Relaxed structures: P6/mmm TaB2(10-11) on Pm-3m TiTc(110)

2 cells of TaB2(10-11) on 2 of TiTc(110), with [1-210] along [001]; the film is strained by +2.7% and +0.2% in the plane and −0.2% along its normal. The learned potential PET-MAD placed the film on the substrate, for up to three pairs of terminations. DFT then relaxed up to 6 Å on each side of the interface, with the rest of the substrate held and the rest of the film rigid, and the same atoms of each slab alone.

The interface (24 B, 12 Ta, 12 Tc and 12 Ti atoms), relaxed in r2SCAN+rVV10:
60
Lattice="3.088 0 0 0 8.7343 0 0 0 38.4" pbc="T T F"
Tc 1.546 4.365 7.292
Tc 1.546 8.732 7.292
Ti 0.002 2.178 7.353
Ti 0.002 6.545 7.353
Tc 1.547 2.183 9.421
Ti 0.004 4.366 9.44
Tc 1.547 6.55 9.421
Ti 0.004 8.733 9.44
Tc 1.544 -0.001 11.597
Ti 3.086 2.183 11.6
Tc 1.544 4.367 11.597
Ti 3.086 6.55 11.6
Ti 3.087 4.365 13.743
Ti 3.087 0.002 13.777
Tc 1.542 2.155 13.778
Tc 1.542 6.581 13.776
Tc 1.542 4.374 15.839
Ti 3.086 2.108 15.926
Ti 3.086 6.624 15.924
Tc 1.542 0.009 16.092
Ti 3.086 4.391 17.825
Tc 1.542 2.27 18.242
Tc 1.542 6.423 18.187
Ti 3.087 8.606 18.355
B 1.542 4.218 19.512
B 3.087 3.3 19.909
B 1.542 7.713 20.083
Ta 3.087 5.781 20.508
Ta 1.542 1.352 20.581
B 3.087 8.271 20.808
B 3.087 0.689 22.233
B 1.542 5.072 22.197
Ta 3.087 3.192 22.521
Ta 1.542 7.524 22.565
B 1.542 1.29 22.904
B 3.087 5.629 22.887
B 1.543 2.487 24.232
B 3.087 6.814 24.276
Ta 3.087 0.557 24.622
Ta 1.542 4.93 24.608
B 3.087 3.028 24.953
B 1.543 7.395 24.953
B 3.086 4.175 26.336
B 1.542 8.542 26.336
Ta 1.542 2.269 26.68
Ta 3.086 6.637 26.68
B 3.086 0.374 27.024
B 1.542 4.741 27.024
B 3.086 1.545 28.407
B 1.542 5.912 28.407
Ta 3.086 4.009 28.732
Ta 1.542 8.377 28.732
B 1.542 2.147 29.087
B 3.086 6.514 29.087
Ta 3.087 1.398 30.717
Ta 1.542 5.765 30.717
B 1.542 3.288 30.781
B 3.086 7.656 30.781
B 3.087 3.947 31.113
B 1.543 8.314 31.113

The strained slab of P6/mmm TaB2(10-11) alone (24 B and 12 Ta atoms), relaxed in r2SCAN+rVV10:
36
Lattice="3.088 0 0 0 8.7343 0 0 0 24" pbc="T T F"
B 3.086 3.287 6.526
B 1.542 7.654 6.526
Ta 1.542 1.439 6.943
B 1.542 3.929 6.861
Ta 3.086 5.806 6.943
B 3.086 8.296 6.862
B 3.086 0.687 8.558
B 1.542 5.055 8.559
Ta 3.086 3.181 8.925
Ta 1.542 7.548 8.925
B 1.542 1.29 9.237
B 3.086 5.657 9.237
B 1.542 2.462 10.618
B 3.086 6.829 10.618
Ta 3.086 0.579 10.971
Ta 1.542 4.946 10.972
B 3.086 3.034 11.309
B 1.542 7.401 11.309
B 3.085 4.181 12.692
B 1.541 8.548 12.692
Ta 1.541 2.276 13.036
Ta 3.085 6.643 13.036
B 3.085 0.38 13.38
B 1.541 4.747 13.38
B 3.084 1.551 14.763
B 1.54 5.918 14.763
Ta 3.085 4.015 15.088
Ta 1.541 8.383 15.088
B 1.541 2.152 15.442
B 3.085 6.52 15.442
Ta 3.086 1.404 17.073
B 1.541 3.294 17.137
Ta 1.542 5.771 17.073
B 3.085 7.662 17.137
B 3.086 3.953 17.469
B 1.542 8.32 17.469
